Relaxed structures: P-6m2 GaSe(0001) on R-3m NaInS2(10-11)

8 cells of GaSe(0001) on 4 of NaInS2(10-11), with [1-210] along [1-210]; the film is strained by +2.2% and +1.3% in the plane and −1.1% along its normal. The learned potential PET-MAD placed the film on the substrate, for up to three pairs of terminations. DFT then relaxed up to 6 Å on each side of the interface, with the rest of the substrate held and the rest of the film rigid, and the same atoms of each slab alone.

The interface (64 Ga, 24 In, 24 Na, 48 S and 64 Se atoms), relaxed in r2SCAN+rVV10:
224
Lattice="-7.6152 0 0 3.8076 -13.3142 0 0 0 64" pbc="T T F"
Na -1.945 -9.679 6.847
Na -3.849 -3.022 6.847
S -3.775 -7.7 7.243
S -5.679 -1.043 7.243
S -0.02 -7.823 7.304
S -1.924 -1.166 7.304
In -3.822 -13.216 8.374
In 0.026 -13.139 8.385
In -5.726 -6.559 8.374
In -1.878 -6.482 8.385
S -1.924 -11.369 9.015
S -3.828 -4.712 9.015
S 1.923 -11.428 9.059
S 0.019 -4.771 9.059
Na -3.848 -9.374 9.752
Na 0.037 -9.396 9.763
Na -5.751 -2.717 9.752
Na -1.867 -2.739 9.763
S -1.926 -7.428 10.75
S 1.923 -7.438 10.754
S -3.83 -0.771 10.75
S 0.019 -0.78 10.754
In -1.903 -12.404 11.525
In 1.902 -12.416 11.503
In -0.001 -5.759 11.503
In -3.807 -5.747 11.525
S -3.808 -10.81 12.349
S 0 -10.81 12.349
S -5.711 -4.153 12.349
S -1.904 -4.153 12.349
Na -1.904 -8.835 13.133
Na 1.904 -8.835 13.133
Na -3.808 -2.178 13.133
Na 0 -2.178 13.133
S -3.808 -6.859 13.916
S 0 -6.859 13.916
S -5.711 -0.202 13.916
S -1.904 -0.202 13.916
In -3.808 -11.891 14.759
In 0 -11.891 14.759
In -5.711 -5.234 14.759
In -1.904 -5.234 14.759
S -1.904 -10.266 15.601
S 1.904 -10.266 15.601
S -3.808 -3.609 15.601
S 0 -3.609 15.601
Na -3.808 -8.29 16.385
Na 0 -8.29 16.385
Na -5.711 -1.633 16.385
Na -1.904 -1.633 16.385
S -3.808 -12.972 17.169
S 0 -12.972 17.169
S -5.711 -6.315 17.169
S -1.904 -6.315 17.169
In -1.904 -11.347 18.011
In 1.904 -11.347 18.011
In -3.808 -4.69 18.011
In 0 -4.69 18.011
S -3.808 -9.722 18.853
S 0 -9.722 18.853
S -5.711 -3.064 18.853
S -1.904 -3.064 18.853
Na -1.904 -7.746 19.637
Na 1.904 -7.746 19.637
Na -3.808 -1.089 19.637
Na 0 -1.089 19.637
S -1.904 -12.428 20.421
S 1.904 -12.428 20.421
S -3.808 -5.77 20.421
S 0 -5.77 20.421
In 0.001 -10.825 21.243
In -1.903 -4.172 21.249
In -3.806 -10.822 21.269
In -5.708 -4.167 21.273
S -1.885 -9.149 22.019
S 1.893 -9.139 22.018
S -3.787 -2.496 22.02
S -0.013 -2.488 22.015
Na -3.836 -7.192 23.027
Na 0.041 -7.208 23.036
Na -1.862 -0.551 23.005
Na -5.752 -0.536 23.016
S 0.014 -11.875 23.732
S -3.829 -11.827 23.712
S -5.721 -5.159 23.724
S -1.88 -5.207 23.772
In -1.91 -10.119 24.377
In 1.931 -10.055 24.387
In -3.821 -3.439 24.389
In 0.022 -3.384 24.393
S -0.007 -8.866 25.475
S -3.766 -8.799 25.457
S -1.92 -2.162 25.465
S -5.691 -2.107 25.454
Na -3.761 -0.192 25.939
Na -1.877 -6.876 26.012
Se -2.518 -10.6 28.627
Se 1.294 -10.609 28.638
Se -6.346 -3.944 28.632
Se -0.607 -0.597 28.642
Se -4.441 -7.239 28.674
Se -0.642 -7.242 28.746
Se -2.532 -3.962 28.66
Se -4.413 -0.588 28.762
Ga -2.556 -12.778 29.81
Ga 1.339 -12.789 29.828
Ga -4.42 -9.476 29.761
Ga -0.619 -9.515 29.774
Ga 1.292 -6.112 29.817
Ga -4.441 -2.861 29.781
Ga -0.622 -2.816 29.767
Ga -2.563 -6.134 29.853
Ga -2.529 -12.803 32.239
Ga 1.289 -12.803 32.248
Ga -4.428 -9.479 32.213
Ga -0.621 -9.483 32.221
Ga 1.281 -6.147 32.242
Ga -4.432 -2.825 32.226
Ga -0.624 -2.821 32.215
Ga -2.532 -6.147 32.261
Se -2.526 -10.591 33.359
Se 1.281 -10.591 33.359
Se -4.43 -7.263 33.359
Se -0.623 -7.263 33.359
Se -6.334 -3.934 33.359
Se -2.526 -3.934 33.359
Se -4.43 -0.606 33.359
Se -0.623 -0.606 33.359
Se -2.522 -12.804 36.591
Se 1.286 -12.804 36.591
Se -4.426 -9.475 36.591
Se -0.618 -9.475 36.591
Se -2.522 -6.147 36.591
Se 1.286 -6.147 36.591
Se -4.426 -2.818 36.591
Se -0.618 -2.818 36.591
Ga -0.619 -11.689 37.721
Ga 3.188 -11.689 37.721
Ga -2.523 -8.36 37.721
Ga 1.284 -8.36 37.721
Ga -4.427 -5.032 37.721
Ga -0.619 -5.032 37.721
Ga -6.331 -1.703 37.721
Ga -2.523 -1.703 37.721
Ga -0.619 -11.69 40.153
Ga 3.189 -11.69 40.153
Ga -2.523 -8.361 40.153
Ga 1.285 -8.361 40.153
Ga -4.426 -5.032 40.153
Ga -0.619 -5.032 40.153
Ga -6.33 -1.704 40.153
Ga -2.523 -1.704 40.153
Se -2.523 -12.804 41.283
Se 1.284 -12.804 41.283
Se -4.427 -9.475 41.283
Se -0.619 -9.475 41.283
Se -2.523 -6.147 41.283
Se 1.284 -6.147 41.283
Se -4.427 -2.818 41.283
Se -0.619 -2.818 41.283
Se -2.525 -10.593 44.517
Se 1.283 -10.593 44.517
Se -4.429 -7.264 44.517
Se -0.621 -7.264 44.517
Se -6.333 -3.936 44.517
Se -2.525 -3.936 44.517
Se -4.429 -0.607 44.517
Se -0.621 -0.607 44.517
Ga -2.526 -12.806 45.647
Ga 1.282 -12.806 45.647
Ga -4.43 -9.477 45.647
Ga -0.622 -9.477 45.647
Ga -2.526 -6.149 45.647
Ga 1.282 -6.149 45.647
Ga -4.43 -2.82 45.647
Ga -0.622 -2.82 45.647
Ga -2.526 -12.805 48.081
Ga 1.282 -12.805 48.081
Ga -4.43 -9.477 48.081
Ga -0.622 -9.477 48.081
Ga -2.526 -6.148 48.081
Ga 1.282 -6.148 48.081
Ga -4.43 -2.82 48.081
Ga -0.622 -2.82 48.081
Se -2.526 -10.591 49.212
Se 1.281 -10.591 49.212
Se -4.43 -7.263 49.212
Se -0.623 -7.263 49.212
Se -6.334 -3.934 49.212
Se -2.526 -3.934 49.212
Se -4.43 -0.606 49.212
Se -0.623 -0.606 49.212
Se -2.522 -12.804 52.445
Se 1.286 -12.804 52.445
Se -4.426 -9.475 52.445
Se -0.618 -9.475 52.445
Se -2.522 -6.147 52.445
Se 1.286 -6.147 52.445
Se -4.426 -2.818 52.445
Se -0.618 -2.818 52.445
Ga -0.618 -11.689 53.575
Ga 3.189 -11.689 53.575
Ga -2.522 -8.36 53.575
Ga 1.286 -8.36 53.575
Ga -4.426 -5.032 53.575
Ga -0.618 -5.032 53.575
Ga -6.33 -1.703 53.575
Ga -2.522 -1.703 53.575
Ga -0.617 -11.69 56.017
Ga 3.191 -11.69 56.017
Ga -2.521 -8.361 56.017
Ga 1.287 -8.361 56.017
Ga -4.424 -5.033 56.017
Ga -0.617 -5.033 56.017
Ga -6.328 -1.704 56.017
Ga -2.521 -1.704 56.017
Se -2.52 -12.804 57.149
Se 1.288 -12.804 57.149
Se -4.424 -9.476 57.149
Se -0.616 -9.476 57.149
Se -2.52 -6.147 57.149
Se 1.288 -6.147 57.149
Se -4.424 -2.818 57.149
Se -0.616 -2.818 57.149

The strained slab of P-6m2 GaSe(0001) alone (64 Ga and 64 Se atoms), relaxed in r2SCAN+rVV10:
128
Lattice="-7.6152 0 0 3.8076 -13.3142 0 0 0 43.2" pbc="T T F"
Se -2.524 -10.595 7.351
Se 1.284 -10.595 7.351
Se -4.428 -7.266 7.351
Se -0.62 -7.266 7.351
Se -6.331 -3.937 7.351
Se -2.524 -3.937 7.351
Se -4.428 -0.609 7.351
Se -0.62 -0.609 7.351
Ga -2.525 -12.809 8.485
Ga 1.283 -12.809 8.485
Ga -4.428 -9.48 8.485
Ga -0.621 -9.48 8.485
Ga -2.525 -6.152 8.485
Ga 1.283 -6.152 8.485
Ga -4.428 -2.823 8.485
Ga -0.621 -2.823 8.485
Ga -2.526 -12.808 10.926
Ga 1.282 -12.808 10.926
Ga -4.429 -9.479 10.926
Ga -0.622 -9.479 10.926
Ga -2.526 -6.151 10.926
Ga 1.282 -6.151 10.926
Ga -4.429 -2.822 10.926
Ga -0.622 -2.822 10.926
Se -2.525 -10.594 12.059
Se 1.282 -10.594 12.059
Se -4.429 -7.265 12.059
Se -0.621 -7.265 12.059
Se -6.333 -3.937 12.059
Se -2.525 -3.937 12.059
Se -4.429 -0.608 12.059
Se -0.621 -0.608 12.059
Se -2.521 -12.806 15.291
Se 1.287 -12.806 15.291
Se -4.424 -9.477 15.291
Se -0.617 -9.477 15.291
Se -2.521 -6.149 15.291
Se 1.287 -6.149 15.291
Se -4.424 -2.82 15.291
Se -0.617 -2.82 15.291
Ga -0.618 -11.691 16.421
Ga 3.189 -11.691 16.421
Ga -2.522 -8.362 16.421
Ga 1.286 -8.362 16.421
Ga -4.426 -5.034 16.421
Ga -0.618 -5.034 16.421
Ga -6.33 -1.705 16.421
Ga -2.522 -1.705 16.421
Ga -0.618 -11.692 18.853
Ga 3.19 -11.692 18.853
Ga -2.521 -8.363 18.853
Ga 1.286 -8.363 18.853
Ga -4.425 -5.035 18.853
Ga -0.618 -5.035 18.853
Ga -6.329 -1.706 18.853
Ga -2.521 -1.706 18.853
Se -2.522 -12.806 19.982
Se 1.286 -12.806 19.982
Se -4.426 -9.477 19.982
Se -0.618 -9.477 19.982
Se -2.522 -6.149 19.982
Se 1.286 -6.149 19.982
Se -4.426 -2.82 19.982
Se -0.618 -2.82 19.982
Se -2.524 -10.595 23.217
Se 1.284 -10.595 23.217
Se -4.428 -7.266 23.217
Se -0.62 -7.266 23.217
Se -6.331 -3.938 23.217
Se -2.524 -3.938 23.217
Se -4.428 -0.609 23.217
Se -0.62 -0.609 23.217
Ga -2.525 -12.808 24.347
Ga 1.283 -12.808 24.347
Ga -4.429 -9.479 24.347
Ga -0.621 -9.479 24.347
Ga -2.525 -6.151 24.347
Ga 1.283 -6.151 24.347
Ga -4.429 -2.822 24.347
Ga -0.621 -2.822 24.347
Ga -2.525 -12.807 26.78
Ga 1.283 -12.807 26.78
Ga -4.428 -9.479 26.78
Ga -0.621 -9.479 26.78
Ga -2.525 -6.15 26.78
Ga 1.283 -6.15 26.78
Ga -4.428 -2.822 26.78
Ga -0.621 -2.822 26.78
Se -2.525 -10.594 27.912
Se 1.282 -10.594 27.912
Se -4.429 -7.265 27.912
Se -0.621 -7.265 27.912
Se -6.333 -3.937 27.912
Se -2.525 -3.937 27.912
Se -4.429 -0.608 27.912
Se -0.621 -0.608 27.912
Se -2.521 -12.806 31.144
Se 1.287 -12.806 31.144
Se -4.424 -9.477 31.144
Se -0.617 -9.477 31.144
Se -2.521 -6.149 31.144
Se 1.287 -6.149 31.144
Se -4.424 -2.82 31.144
Se -0.617 -2.82 31.144
Ga -0.617 -11.691 32.274
Ga 3.191 -11.691 32.274
Ga -2.521 -8.363 32.274
Ga 1.287 -8.363 32.274
Ga -4.425 -5.034 32.274
Ga -0.617 -5.034 32.274
Ga -6.328 -1.705 32.274
Ga -2.521 -1.705 32.274
Ga -0.616 -11.692 34.717
Ga 3.192 -11.692 34.717
Ga -2.519 -8.364 34.717
Ga 1.288 -8.364 34.717
Ga -4.423 -5.035 34.717
Ga -0.616 -5.035 34.717
Ga -6.327 -1.706 34.717
Ga -2.519 -1.706 34.717
Se -2.519 -12.806 35.849
Se 1.289 -12.806 35.849
Se -4.422 -9.478 35.849
Se -0.615 -9.478 35.849
Se -2.519 -6.149 35.849
Se 1.289 -6.149 35.849
Se -4.423 -2.821 35.849
Se -0.615 -2.821 35.849

The interface (64 Ga, 24 In, 24 Na, 48 S and 64 Se atoms), relaxed in r2SCAN+rVV10:
224
Lattice="-7.6152 0 0 3.8076 -13.3142 0 0 0 64" pbc="T T F"
Na -1.945 -9.679 6.841
Na -3.849 -3.022 6.841
S -3.775 -7.7 7.238
S -5.679 -1.043 7.238
S -0.02 -7.823 7.299
S -1.924 -1.166 7.299
In -3.822 -13.216 8.369
In 0.026 -13.139 8.38
In -5.726 -6.559 8.369
In -1.878 -6.482 8.38
S -1.924 -11.369 9.01
S -3.828 -4.712 9.01
S 1.923 -11.428 9.054
S 0.019 -4.771 9.054
Na -3.848 -9.374 9.747
Na -5.751 -2.717 9.747
Na 0.037 -9.396 9.758
Na -1.867 -2.739 9.758
S -1.926 -7.428 10.745
S 1.923 -7.438 10.748
S -3.83 -0.771 10.745
S 0.019 -0.78 10.748
In -1.903 -12.404 11.519
In 1.902 -12.416 11.498
In -0.001 -5.759 11.498
In -3.807 -5.747 11.519
S -3.808 -10.81 12.344
S 0 -10.81 12.344
S -5.711 -4.153 12.344
S -1.904 -4.153 12.344
Na -1.904 -8.835 13.127
Na 1.904 -8.835 13.127
Na -3.808 -2.178 13.127
Na 0 -2.178 13.127
S -3.808 -6.859 13.911
S 0 -6.859 13.911
S -5.711 -0.202 13.911
S -1.904 -0.202 13.911
In -3.808 -11.891 14.754
In 0 -11.891 14.754
In -5.711 -5.234 14.754
In -1.904 -5.234 14.754
S -1.904 -10.266 15.596
S 1.904 -10.266 15.596
S -3.808 -3.609 15.596
S 0 -3.609 15.596
Na -3.808 -8.29 16.38
Na 0 -8.29 16.38
Na -5.711 -1.633 16.38
Na -1.904 -1.633 16.38
S -3.808 -12.972 17.163
S 0 -12.972 17.163
S -5.711 -6.315 17.163
S -1.904 -6.315 17.163
In -1.904 -11.347 18.006
In 1.904 -11.347 18.006
In -3.808 -4.69 18.006
In 0 -4.69 18.006
S -3.808 -9.722 18.848
S 0 -9.722 18.848
S -5.711 -3.064 18.848
S -1.904 -3.064 18.848
Na -1.904 -7.746 19.632
Na 1.904 -7.746 19.632
Na -3.808 -1.089 19.632
Na 0 -1.089 19.632
S -1.904 -12.428 20.416
S 1.904 -12.428 20.416
S -3.808 -5.77 20.416
S 0 -5.77 20.416
In -0.001 -10.831 21.244
In -1.902 -4.17 21.241
In -3.805 -10.823 21.268
In -5.708 -4.163 21.267
S -1.885 -9.153 22.014
S 1.886 -9.146 22.012
S -3.785 -2.496 22.016
S -0.014 -2.487 22.013
Na -3.848 -7.192 23.014
Na 0.032 -7.204 22.995
Na -5.747 -0.532 23.024
Na -1.864 -0.549 23.021
S -3.822 -11.814 23.714
S -5.732 -5.162 23.705
S -1.895 -5.213 23.737
S 0.015 -11.863 23.755
In -1.917 -10.101 24.38
In 1.924 -10.038 24.388
In -3.818 -3.453 24.379
In 0.021 -3.389 24.386
S -3.782 -8.775 25.455
S -0.021 -8.837 25.478
S -1.912 -2.2 25.486
S -5.677 -2.13 25.466
Na -1.863 -6.848 25.946
Na -3.766 -0.205 25.957
Se -0.875 -10.612 28.642
Se 2.929 -10.598 28.619
Se 1.068 -7.253 28.642
Se -0.841 -3.954 28.635
Se -4.653 -3.949 28.615
Se -2.734 -7.245 28.749
Se -6.593 -0.591 28.652
Se -2.79 -0.598 28.749
Ga -0.915 -12.791 29.834
Ga 2.959 -12.771 29.808
Ga -2.78 -9.516 29.774
Ga 1.038 -9.477 29.763
Ga -4.685 -6.122 29.808
Ga -0.797 -6.131 29.831
Ga -2.76 -2.873 29.776
Ga -6.556 -2.819 29.757
Ga 2.945 -12.806 32.244
Ga -2.769 -9.486 32.229
Ga 1.039 -9.481 32.217
Ga -4.673 -6.15 32.245
Ga -6.574 -2.824 32.218
Ga -2.764 -2.83 32.227
Ga -0.871 -12.806 32.256
Ga -0.856 -6.148 32.255
Se -0.863 -10.595 33.365
Se 2.945 -10.595 33.365
Se -2.767 -7.267 33.365
Se 1.041 -7.267 33.365
Se -4.67 -3.938 33.365
Se -0.863 -3.938 33.365
Se -6.574 -0.61 33.365
Se -2.767 -0.61 33.365
Se -2.768 -11.712 36.599
Se 1.039 -11.712 36.599
Se -4.672 -8.384 36.599
Se -0.865 -8.384 36.599
Se -2.768 -5.055 36.599
Se 1.039 -5.055 36.599
Se -4.672 -1.727 36.599
Se -0.865 -1.727 36.599
Ga -0.866 -10.597 37.729
Ga 2.942 -10.597 37.729
Ga -2.769 -7.268 37.729
Ga 1.038 -7.268 37.729
Ga -4.673 -3.94 37.729
Ga -0.866 -3.94 37.729
Ga -6.577 -0.611 37.729
Ga -2.769 -0.611 37.729
Ga -0.866 -10.597 40.162
Ga 2.942 -10.597 40.162
Ga -2.769 -7.268 40.162
Ga 1.038 -7.268 40.162
Ga -4.673 -3.939 40.162
Ga -0.865 -3.939 40.162
Ga -6.577 -0.611 40.162
Ga -2.769 -0.611 40.162
Se -2.77 -11.711 41.294
Se 1.038 -11.711 41.294
Se -4.674 -8.383 41.294
Se -0.866 -8.383 41.294
Se -2.77 -5.054 41.294
Se 1.038 -5.054 41.294
Se -4.674 -1.726 41.294
Se -0.866 -1.726 41.294
Se -0.862 -10.595 44.526
Se 2.946 -10.595 44.526
Se -2.765 -7.266 44.526
Se 1.042 -7.266 44.526
Se -4.669 -3.938 44.526
Se -0.861 -3.938 44.526
Se -6.573 -0.609 44.526
Se -2.765 -0.609 44.526
Ga -0.863 -12.809 45.656
Ga 2.945 -12.809 45.656
Ga -2.767 -9.48 45.656
Ga 1.041 -9.48 45.656
Ga -4.67 -6.152 45.656
Ga -0.863 -6.152 45.656
Ga -6.574 -2.823 45.656
Ga -2.767 -2.823 45.656
Ga -0.862 -12.809 48.088
Ga 2.945 -12.809 48.088
Ga -2.766 -9.481 48.088
Ga 1.041 -9.481 48.088
Ga -4.67 -6.152 48.088
Ga -0.862 -6.152 48.088
Ga -6.574 -2.824 48.088
Ga -2.766 -2.824 48.088
Se -0.863 -10.595 49.218
Se 2.945 -10.595 49.218
Se -2.767 -7.267 49.218
Se 1.041 -7.267 49.218
Se -4.67 -3.938 49.218
Se -0.863 -3.938 49.218
Se -6.574 -0.61 49.218
Se -2.767 -0.61 49.218
Se -2.768 -11.712 52.452
Se 1.039 -11.712 52.452
Se -4.672 -8.384 52.452
Se -0.865 -8.384 52.452
Se -2.768 -5.055 52.452
Se 1.039 -5.055 52.452
Se -4.672 -1.727 52.452
Se -0.865 -1.727 52.452
Ga -0.865 -10.598 53.583
Ga 2.943 -10.598 53.583
Ga -2.769 -7.269 53.583
Ga 1.039 -7.269 53.583
Ga -4.672 -3.941 53.583
Ga -0.865 -3.941 53.583
Ga -6.576 -0.612 53.583
Ga -2.768 -0.612 53.583
Ga -0.864 -10.599 56.026
Ga 2.944 -10.599 56.026
Ga -2.768 -7.271 56.026
Ga 1.04 -7.271 56.026
Ga -4.671 -3.942 56.026
Ga -0.864 -3.942 56.026
Ga -6.575 -0.614 56.026
Ga -2.768 -0.614 56.026
Se -2.767 -11.714 57.159
Se 1.041 -11.714 57.159
Se -4.671 -8.385 57.159
Se -0.863 -8.385 57.159
Se -2.767 -5.056 57.159
Se 1.041 -5.056 57.159
Se -4.671 -1.728 57.159
Se -0.863 -1.728 57.159

The strained slab of P-6m2 GaSe(0001) alone (64 Ga and 64 Se atoms), relaxed in r2SCAN+rVV10:
128
Lattice="-7.6152 0 0 3.8076 -13.3142 0 0 0 43.2" pbc="T T F"
Se -0.861 -10.596 7.35
Se 2.947 -10.596 7.35
Se -2.765 -7.267 7.351
Se 1.043 -7.267 7.351
Se -4.668 -3.939 7.35
Se -0.861 -3.939 7.35
Se -6.572 -0.61 7.35
Se -2.765 -0.61 7.35
Ga -0.862 -12.81 8.482
Ga 2.946 -12.81 8.482
Ga -2.765 -9.481 8.482
Ga 1.042 -9.481 8.482
Ga -4.669 -6.153 8.482
Ga -0.862 -6.153 8.482
Ga -6.573 -2.824 8.482
Ga -2.765 -2.824 8.482
Ga -0.863 -12.809 10.924
Ga 2.944 -12.809 10.924
Ga -2.767 -9.481 10.924
Ga 1.04 -9.481 10.924
Ga -4.671 -6.152 10.924
Ga -0.863 -6.152 10.924
Ga -6.575 -2.824 10.924
Ga -2.767 -2.824 10.924
Se -0.863 -10.595 12.056
Se 2.945 -10.595 12.056
Se -2.767 -7.267 12.056
Se 1.041 -7.267 12.056
Se -4.67 -3.938 12.056
Se -0.863 -3.938 12.056
Se -6.574 -0.61 12.056
Se -2.767 -0.61 12.056
Se -2.768 -11.712 15.29
Se 1.039 -11.712 15.29
Se -4.672 -8.384 15.29
Se -0.865 -8.384 15.29
Se -2.768 -5.055 15.29
Se 1.039 -5.055 15.29
Se -4.672 -1.727 15.29
Se -0.865 -1.727 15.29
Ga -0.866 -10.597 16.42
Ga 2.942 -10.597 16.42
Ga -2.769 -7.268 16.42
Ga 1.038 -7.268 16.42
Ga -4.673 -3.94 16.42
Ga -0.866 -3.94 16.42
Ga -6.577 -0.611 16.42
Ga -2.769 -0.611 16.42
Ga -0.866 -10.597 18.853
Ga 2.942 -10.597 18.853
Ga -2.769 -7.268 18.853
Ga 1.038 -7.268 18.853
Ga -4.673 -3.939 18.853
Ga -0.865 -3.939 18.853
Ga -6.577 -0.611 18.853
Ga -2.769 -0.611 18.853
Se -2.77 -11.711 19.985
Se 1.038 -11.711 19.985
Se -4.674 -8.383 19.985
Se -0.866 -8.383 19.985
Se -2.77 -5.054 19.985
Se 1.038 -5.054 19.985
Se -4.674 -1.726 19.985
Se -0.866 -1.726 19.985
Se -0.862 -10.595 23.217
Se 2.946 -10.595 23.217
Se -2.765 -7.266 23.217
Se 1.042 -7.266 23.217
Se -4.669 -3.938 23.217
Se -0.861 -3.938 23.217
Se -6.573 -0.609 23.217
Se -2.765 -0.609 23.217
Ga -0.863 -12.809 24.347
Ga 2.945 -12.809 24.347
Ga -2.767 -9.48 24.347
Ga 1.041 -9.48 24.347
Ga -4.67 -6.152 24.347
Ga -0.863 -6.152 24.347
Ga -6.574 -2.823 24.347
Ga -2.767 -2.823 24.347
Ga -0.862 -12.809 26.779
Ga 2.945 -12.809 26.779
Ga -2.766 -9.481 26.779
Ga 1.041 -9.481 26.779
Ga -4.67 -6.152 26.779
Ga -0.862 -6.152 26.779
Ga -6.574 -2.824 26.779
Ga -2.766 -2.824 26.779
Se -0.863 -10.595 27.909
Se 2.945 -10.595 27.909
Se -2.767 -7.267 27.909
Se 1.041 -7.267 27.909
Se -4.67 -3.938 27.909
Se -0.863 -3.938 27.909
Se -6.574 -0.61 27.909
Se -2.767 -0.61 27.909
Se -2.768 -11.712 31.143
Se 1.039 -11.712 31.143
Se -4.672 -8.384 31.143
Se -0.865 -8.384 31.143
Se -2.768 -5.055 31.143
Se 1.039 -5.055 31.143
Se -4.672 -1.727 31.143
Se -0.865 -1.727 31.143
Ga -0.865 -10.598 32.274
Ga 2.943 -10.598 32.274
Ga -2.769 -7.269 32.274
Ga 1.039 -7.269 32.274
Ga -4.672 -3.941 32.274
Ga -0.865 -3.941 32.274
Ga -6.576 -0.612 32.274
Ga -2.768 -0.612 32.274
Ga -0.864 -10.599 34.717
Ga 2.944 -10.599 34.717
Ga -2.768 -7.271 34.717
Ga 1.04 -7.271 34.717
Ga -4.671 -3.942 34.717
Ga -0.864 -3.942 34.717
Ga -6.575 -0.614 34.717
Ga -2.768 -0.614 34.717
Se -2.767 -11.714 35.85
Se 1.041 -11.714 35.85
Se -4.671 -8.385 35.85
Se -0.863 -8.385 35.85
Se -2.767 -5.056 35.85
Se 1.041 -5.056 35.85
Se -4.671 -1.728 35.85
Se -0.863 -1.728 35.85
